Relaxed structures from a DFT study of the aqueous equilibrium [La(OH)2(H2O)6]⁺ ⇌ [La(OH)3(H2O)5] + H⁺

They can include metastable forms and fragments. Learned potentials proposed many of the starting structures.

A dissolved species with 12 outer waters (40 H, 1 La and 21 O atoms, charge +1, singlet), relaxed in B3LYP-D4 in a continuum of water:
62
pbc="F F F"
La 0.194 -0.431 0.14
O 2.383 -0.027 1.182
O 0.253 -2.11 2.245
O 1.083 -2.865 -0.557
O -1.713 0.484 1.802
O 1.203 -0.207 -2.141
O -1.855 -2.057 -0.593
O -1.535 0.788 -1.472
O -0.276 -2.255 -2.938
O 0.652 2.252 0.175
H 2.661 -0.843 1.625
H 0.117 -1.523 3.029
H 1.172 -2.466 2.312
H 2.066 -2.895 -0.605
H 0.758 -2.932 -1.477
H -1.848 1.443 1.622
H -2.556 0.048 1.522
H 2.106 -0.557 -2.125
H -1.783 -2.866 -0.028
H -1.547 -2.3 -1.491
H -1.317 1.658 -1.865
H -2.417 0.935 -1.08
H -0.213 -2.477 -3.877
H 0.286 -1.431 -2.791
H 1.363 2.453 0.802
H 1.025 2.431 -0.728
O -0.291 -0.147 4.09
H -0.928 0.136 3.395
H 0.497 0.424 3.918
O 3.821 -2.777 -0.333
H 4.089 -1.839 -0.529
H 4.468 -3.349 -0.772
O -3.938 -0.656 0.633
H -3.332 -1.164 0.051
H -4.096 0.19 0.16
O -1.498 -3.991 1.299
H -2.269 -4.099 1.876
H -0.899 -3.366 1.775
O 4.192 -0.12 -0.69
H 5.022 0.235 -0.341
H 3.504 0.015 0.047
O -1.049 3.366 -2.603
H -0.099 3.088 -2.666
H -1.08 3.976 -1.849
O -3.77 2.815 -3.069
H -2.812 3.021 -3.037
H -4.199 3.646 -3.326
O 1.918 1.358 3.374
H 1.687 2.268 3.14
H 2.108 0.889 2.497
O 1.412 2.321 -2.411
H 1.375 1.287 -2.377
H 2.281 2.574 -2.754
O 2.826 -3.11 2.237
H 3.474 -2.831 2.901
H 3.283 -3.024 1.368
O -1.844 3.109 0.936
H -1.809 3.861 1.545
H -0.92 2.968 0.619
O -4.008 1.92 -0.455
H -3.348 2.46 0.03
H -4.034 2.294 -1.367
